Relaxed surfaces of Cs2SnTe3 (C2/m)

Miller indices refer to the conventional cell with roughly a = 15.7 Å, b = 8.0 Å, c = 10.7 Å, beta = 122.4°. A slab's termination, or an adsorbate's site, needn't be the most stable one. Unless it was free, the lattice is the bulk crystal's, which may come from another functional.

A (20-1) slab (8 Cs, 4 Sn and 12 Te atoms), relaxed in r2SCAN:
24
Lattice="8.0472 0 0 4.0236 9.527 0 0 0 31.0084" pbc="T T F"
Te 4.024 6.915 8.558
Cs 8.047 7.386 8.807
Cs 4.024 3.323 10.033
Te 8.047 3.71 10.08
Sn 4.024 7.639 11.151
Te 6.103 9.49 11.731
Te 9.992 9.49 11.731
Sn 8.047 1.862 12.037
Te 4.024 5.717 13.059
Cs 8.047 6.166 13.174
Te 8.047 2.651 14.623
Cs 4.024 2.311 15.198
Cs 4.024 8.5 15.81
Te 8.047 8.159 16.386
Cs 8.047 4.645 17.834
Te 4.024 5.094 17.95
Sn 8.047 8.949 18.971
Te 1.944 1.321 19.277
Te 6.103 1.321 19.277
Sn 4.024 3.171 19.858
Te 8.047 7.101 20.928
Cs 4.024 7.488 20.975
Cs 8.047 3.425 22.202
Te 4.024 3.896 22.45
